Relaxed structures from a DFT study of these cases:
- dichlorobis(cyclopentadienyl)hafnium adsorbed on a full inhibitor layer of butanethiol (bound by BuSH → C4H9* + S* + ½ H2; 2.7 per nm²) on bare W(110)
- the reaction [S]* + HfCp2Cl2 → Cl* + [S]Hf(C5H5)2Cl* (HfCp2Cl2 = dichlorobis(cyclopentadienyl)hafnium) at a full inhibitor layer of butanethiol (bound by BuSH → C4H9* + S* + ½ H2; 2.7 per nm²) on bare W(110)
- the reaction HfCp2Cl2 → C10H9Cl2Hf* + H* (by C-H scission; HfCp2Cl2 = dichlorobis(cyclopentadienyl)hafnium) at a full inhibitor layer of butanethiol (bound by BuSH → C4H9* + S* + ½ H2; 2.7 per nm²) on bare W(110)
- dichlorobis(cyclopentadienyl)hafnium adsorbed on a full inhibitor layer of butanethiol (bound by BuSH → C4H9* + S* + ½ H2; 2.7 per nm²), less one molecule per cell, on bare W(110)
- the reaction HfCp2Cl2 → Hf(C5H5)2Cl* + Cl* (HfCp2Cl2 = dichlorobis(cyclopentadienyl)hafnium) at a full inhibitor layer of butanethiol (bound by BuSH → C4H9* + S* + ½ H2; 2.7 per nm²), less one molecule per cell, on bare W(110)

They can include metastable forms and reference structures, such as a clean host or a free molecule. Learned potentials proposed many of the starting structures, and made any amorphous part.

A slab (C22Cl2H37HfS3W84), relaxed in r2SCAN+rVV10 with the first 42 atoms held:
149
Lattice="12.9382 0 0 -5.9863 11.47 0 0 0 27.5" pbc="T T F"
W 3.862 0.273 6
W 11.586 0.819 6
W 6.373 1.365 6
W 1.159 1.912 6
W 8.883 2.458 6
W 3.669 3.004 6
W -1.545 3.55 6
W 6.179 4.096 6
W 0.965 4.643 6
W 8.69 5.189 6
W 3.476 5.735 6
W -1.738 6.281 6
W 5.986 6.827 6
W 0.772 7.374 6
W 8.497 7.92 6
W 3.283 8.466 6
W -1.931 9.012 6
W 5.793 9.558 6
W 0.579 10.104 6
W -4.635 10.651 6
W 3.09 11.197 6
W 0 0 8.235
W 7.724 0.546 8.235
W 2.51 1.092 8.235
W 10.235 1.639 8.235
W 5.021 2.185 8.235
W -0.193 2.731 8.235
W 7.531 3.277 8.235
W 2.317 3.823 8.235
W 10.042 4.37 8.235
W 4.828 4.916 8.235
W -0.386 5.462 8.235
W 7.338 6.008 8.235
W 2.124 6.554 8.235
W -3.09 7.101 8.235
W 4.635 7.647 8.235
W -0.579 8.193 8.235
W 7.145 8.739 8.235
W 1.931 9.285 8.235
W -3.283 9.832 8.235
W 4.441 10.378 8.235
W -0.772 10.924 8.235
W -1.558 3.549 10.448
W 3.881 0.26 10.454
W 11.584 0.822 10.469
W 6.377 1.364 10.456
W 1.162 1.906 10.464
W 8.884 2.454 10.485
W 3.679 3 10.475
W 6.176 4.101 10.491
W 0.974 4.639 10.459
W 8.687 5.197 10.494
W 3.475 5.748 10.472
W -1.747 6.277 10.483
W 5.974 6.832 10.465
W 0.77 7.375 10.482
W 8.478 7.928 10.477
W 3.28 8.461 10.475
W -1.942 8.996 10.476
W 5.803 9.559 10.472
W 0.576 10.11 10.458
W -4.631 10.657 10.48
W 3.094 11.196 10.473
W 2.578 1.123 12.614
W -0.209 2.737 12.628
W 7.538 3.217 12.636
W 2.315 3.858 12.61
W 4.828 4.914 12.65
W -0.431 5.448 12.628
W 1.905 9.225 12.645
W 4.457 10.402 12.632
W -0.74 10.942 12.582
W 7.774 0.502 12.663
W 10.281 1.624 12.702
W 5.028 2.17 12.689
W 10.002 4.352 12.688
W 7.353 6.01 12.693
W 2.106 6.549 12.717
W -3.123 7.137 12.677
W 4.62 7.674 12.66
W -0.595 8.228 12.662
W 7.143 8.697 12.655
W -3.314 9.848 12.735
W -5.952 11.443 12.659
C 9.49 0.339 14.386
S 1.442 2.361 14.369
S -1.468 6.74 14.413
C 2.802 7.849 14.428
C -4.951 10.054 14.417
H -2.661 10.36 14.483
H 10.857 2.116 14.586
S 8.219 4.58 14.56
H 1.593 5.948 14.564
H -5.622 10.946 14.644
H 8.407 0.254 14.705
H 2.4 8.886 14.663
H 3.933 10.793 14.66
Cl 4.84 3.567 14.785
H 3.864 7.893 14.786
H 7.432 9.216 14.895
C -3.632 10.314 15.148
C 10.192 1.401 15.213
C 1.993 6.834 15.213
H 5.649 6.209 15.546
H 1.056 7.291 15.541
H -3.628 11.355 15.49
H 9.468 2.096 15.634
H 11.841 0.162 15.715
H 8.027 7.336 15.7
H -3.187 8.362 15.936
H 7.059 1.806 15.986
H 3.59 5.634 15.96
H -1.09 9.688 16.04
C 11.155 0.828 16.248
H -0.528 2.589 16.34
C -3.218 9.395 16.286
H 1.501 4.34 16.368
C 2.706 6.136 16.357
C 6.184 6.383 16.471
C 7.454 7.008 16.553
C -1.847 9.779 16.826
H 10.584 0.183 16.929
C 11.939 1.878 17.021
C 7.131 2.227 16.981
C 1.806 5.13 17.059
H 3.053 6.905 17.057
H -3.977 9.461 17.073
Hf 7.77 4.635 17.176
H -1.834 10.812 17.186
H 5.073 3.013 17.304
H 0.901 5.606 17.445
H -0.21 1.412 17.615
H 9.244 1.861 17.601
Cl 10.103 4.945 17.64
H -1.552 9.125 17.648
H 11.303 2.455 17.693
C 6.077 2.876 17.672
C 8.269 2.256 17.819
C 5.8 6.01 17.773
H 2.319 4.652 17.898
C 7.848 7.032 17.904
H 4.885 5.508 18.044
H 8.784 7.401 18.287
C 6.845 6.383 18.662
C 6.568 3.295 18.93
C 7.927 2.931 19.015
H 6.003 3.817 19.686
H 6.859 6.233 19.731
H 8.597 3.14 19.834

A slab (C22Cl2H37HfS3W84), relaxed in r2SCAN+rVV10 with the first 42 atoms held:
149
Lattice="12.9382 0 0 -5.9863 11.47 0 0 0 27.5" pbc="T T F"
W 3.862 0.273 6
W 11.586 0.819 6
W 6.373 1.365 6
W 1.159 1.912 6
W 8.883 2.458 6
W 3.669 3.004 6
W -1.545 3.55 6
W 6.179 4.096 6
W 0.965 4.643 6
W 8.69 5.189 6
W 3.476 5.735 6
W -1.738 6.281 6
W 5.986 6.827 6
W 0.772 7.374 6
W 8.497 7.92 6
W 3.283 8.466 6
W -1.931 9.012 6
W 5.793 9.558 6
W 0.579 10.104 6
W -4.635 10.651 6
W 3.09 11.197 6
W 0 0 8.235
W 7.724 0.546 8.235
W 2.51 1.092 8.235
W 10.235 1.639 8.235
W 5.021 2.185 8.235
W -0.193 2.731 8.235
W 7.531 3.277 8.235
W 2.317 3.823 8.235
W 10.042 4.37 8.235
W 4.828 4.916 8.235
W -0.386 5.462 8.235
W 7.338 6.008 8.235
W 2.124 6.554 8.235
W -3.09 7.101 8.235
W 4.635 7.647 8.235
W -0.579 8.193 8.235
W 7.145 8.739 8.235
W 1.931 9.285 8.235
W -3.283 9.832 8.235
W 4.441 10.378 8.235
W -0.772 10.924 8.235
W -1.543 3.542 10.429
W 5.979 6.851 10.439
W 3.882 0.263 10.451
W 11.591 0.82 10.487
W 6.383 1.373 10.478
W 1.165 1.904 10.473
W 8.878 2.463 10.487
W 3.676 2.993 10.474
W 6.176 4.1 10.482
W 0.973 4.64 10.465
W 8.686 5.201 10.481
W 3.478 5.742 10.475
W -1.746 6.279 10.504
W 0.774 7.366 10.486
W 8.483 7.923 10.478
W 3.273 8.471 10.471
W -1.94 8.991 10.47
W 5.796 9.569 10.487
W 0.581 10.112 10.456
W -4.634 10.649 10.486
W 3.088 11.21 10.489
W 2.55 1.102 12.615
W -0.205 2.783 12.625
W 2.352 3.87 12.63
W 10.084 4.298 12.622
W 4.819 4.918 12.605
W 7.31 6.035 12.625
W 4.624 7.677 12.628
W 1.935 9.273 12.633
W 4.422 10.417 12.636
W -0.812 10.92 12.579
W 7.71 0.551 12.678
W 10.274 1.625 12.726
W 5.042 2.214 12.693
W 7.532 3.252 12.663
W -0.409 5.467 12.668
W 2.132 6.558 12.715
W -3.098 7.102 12.713
W -0.572 8.254 12.659
W 7.154 8.746 12.71
W -3.304 9.851 12.653
W -5.97 11.456 12.706
S 1.463 2.378 14.367
S 8.475 4.801 14.371
C 2.906 7.854 14.392
C 10.98 0.183 14.503
S -1.371 6.875 14.45
C -4.905 9.913 14.471
H 10.373 2.369 14.588
H 1.78 5.917 14.62
H 4.004 7.93 14.671
H 6.78 8.072 14.671
H 2.502 8.868 14.678
H -3.799 9.855 14.712
H 4.429 10.743 14.843
H -5.148 10.927 14.843
H 12.012 0.031 14.863
C 10.465 1.42 15.241
C 2.247 6.783 15.243
Cl 5.035 2.687 15.298
C 7.294 8.871 15.307
Cl 7.362 0.004 15.516
H 3.066 0.484 15.574
H 9.453 1.259 15.608
H -1.195 9.92 15.58
H 4.026 5.67 15.652
H 1.36 7.193 15.737
H -3.972 7.608 15.738
H 6.45 9.351 15.814
H -0.504 1.818 15.988
H -1.666 4.009 16.028
C 3.183 6.084 16.22
H 2.115 4.207 16.343
H 6.86 6.36 16.346
C 8.154 8.091 16.292
C 3.571 0.09 16.445
C 11.408 1.877 16.358
C -1.493 10.5 16.446
H 7.909 3.37 16.608
C 11.145 3.294 16.846
H 3.597 6.844 16.895
Hf 5.779 1.111 17.018
C 2.489 4.986 17.011
C 7.34 7.049 17.047
H -4.314 8.799 16.985
H 11.327 1.154 17.18
H 10.134 3.413 17.24
C 7.456 2.901 17.471
H -1.092 3.566 17.638
H 1.641 5.384 17.576
H 6.557 7.52 17.649
H 3.174 4.515 17.72
H 7.971 6.458 17.714
C 3.486 0.609 17.764
H 5.653 4.164 17.795
C -0.991 10.352 17.767
H 8.8 1.181 17.897
H 2.863 1.435 18.078
C 7.914 1.746 18.142
C 6.25 3.315 18.092
H -0.265 9.62 18.09
C -1.641 11.307 18.585
C 5.955 2.407 19.129
C 6.981 1.423 19.154
H -1.494 11.436 19.646
H 7.047 0.588 19.836
H 5.098 2.448 19.784

A slab (C22Cl2H37HfS3W84), relaxed in r2SCAN+rVV10 with the first 42 atoms held:
149
Lattice="12.9382 0 0 -5.9863 11.47 0 0 0 27.5" pbc="T T F"
W 3.862 0.273 6
W 11.586 0.819 6
W 6.373 1.365 6
W 1.159 1.912 6
W 8.883 2.458 6
W 3.669 3.004 6
W -1.545 3.55 6
W 6.179 4.096 6
W 0.965 4.643 6
W 8.69 5.189 6
W 3.476 5.735 6
W -1.738 6.281 6
W 5.986 6.827 6
W 0.772 7.374 6
W 8.497 7.92 6
W 3.283 8.466 6
W -1.931 9.012 6
W 5.793 9.558 6
W 0.579 10.104 6
W -4.635 10.651 6
W 3.09 11.197 6
W 0 0 8.235
W 7.724 0.546 8.235
W 2.51 1.092 8.235
W 10.235 1.639 8.235
W 5.021 2.185 8.235
W -0.193 2.731 8.235
W 7.531 3.277 8.235
W 2.317 3.823 8.235
W 10.042 4.37 8.235
W 4.828 4.916 8.235
W -0.386 5.462 8.235
W 7.338 6.008 8.235
W 2.124 6.554 8.235
W -3.09 7.101 8.235
W 4.635 7.647 8.235
W -0.579 8.193 8.235
W 7.145 8.739 8.235
W 1.931 9.285 8.235
W -3.283 9.832 8.235
W 4.441 10.378 8.235
W -0.772 10.924 8.235
W 3.889 0.262 10.443
W -1.552 3.549 10.404
W 0.966 4.642 10.443
W 5.971 6.847 10.429
W 11.6 0.814 10.482
W 6.372 1.357 10.49
W 1.17 1.897 10.456
W 8.876 2.457 10.487
W 3.665 3.006 10.477
W 6.175 4.097 10.482
W 8.679 5.199 10.476
W 3.463 5.732 10.484
W -1.756 6.282 10.5
W 0.778 7.372 10.491
W 8.483 7.918 10.486
W 3.271 8.468 10.471
W -1.925 9.002 10.489
W 5.809 9.574 10.496
W 0.59 10.111 10.481
W -4.632 10.641 10.483
W 3.096 11.203 10.482
W 2.564 1.048 12.57
W -0.229 2.83 12.559
W 10.081 4.257 12.594
W 4.856 4.979 12.617
W 7.27 6.001 12.614
W 4.613 7.679 12.639
W 4.454 10.395 12.589
W 7.766 0.555 12.675
W 10.306 1.622 12.713
W 5.025 2.22 12.688
W 7.54 3.241 12.73
W 2.317 3.798 12.662
W -0.406 5.464 12.663
W 2.117 6.57 12.679
W -3.131 7.026 12.737
W -0.547 8.226 12.654
W 7.143 8.74 12.713
W 1.921 9.288 12.696
W -3.34 9.825 12.652
W 0.062 0.037 12.788
W -0.855 10.963 12.834
H -1.674 9.469 13.614
S 1.138 1.971 14.3
S 8.656 5.094 14.341
S -1.34 6.838 14.432
C 2.933 7.754 14.428
C 11.081 0.158 14.451
C -4.875 9.856 14.498
H 10.61 2.335 14.647
Cl 4.011 3.736 14.551
H 6.805 8.011 14.644
H 1.905 5.801 14.707
H 4.052 7.733 14.667
H -3.775 9.755 14.74
H 2.635 8.743 14.802
H 4.584 10.698 14.802
H 6.14 11.465 14.784
H -5.069 10.855 14.915
Cl 2.006 10.953 14.977
C -1.144 11.034 15.075
Hf 6.267 1.269 15.168
H 3.301 1.194 15.293
C 10.604 1.368 15.258
C 2.219 6.721 15.295
C 7.282 8.825 15.296
H 9.572 1.232 15.557
H 1.267 7.145 15.627
C 3.794 0.336 15.72
H 8.932 7.567 15.827
H 6.414 9.306 15.759
H -0.094 9.234 15.88
H -1.106 3.778 16.047
C -0.856 9.987 16.024
H 6.238 4.307 16.058
H 4.001 5.86 16.148
H 8.632 3.167 16.207
H -0.433 1.374 16.291
C 8.097 8.064 16.332
H 6.748 6.38 16.371
C 11.477 1.687 16.485
C 6.451 3.368 16.544
C 3.026 6.222 16.489
C 7.726 2.759 16.622
H 2.079 4.276 16.638
C -1.458 3.159 16.878
C -2.545 11.204 16.929
H -4.395 8.791 17.017
H 3.227 7.086 17.134
C 7.241 7.053 17.077
C -1.721 10.074 17.112
C 5.524 2.524 17.198
H 10.487 3.511 17.162
H 11.117 1.067 17.314
C 7.583 1.541 17.323
H 4.465 2.699 17.305
C 2.29 5.143 17.27
H 8.37 0.835 17.542
H 2.685 0.092 17.617
H 1.332 5.518 17.64
C 6.221 1.384 17.67
H -0.794 3.328 17.728
H 6.461 7.549 17.662
H 7.837 6.441 17.756
H -1.73 9.41 17.967
H 2.874 4.805 18.127
H 5.78 0.536 18.169
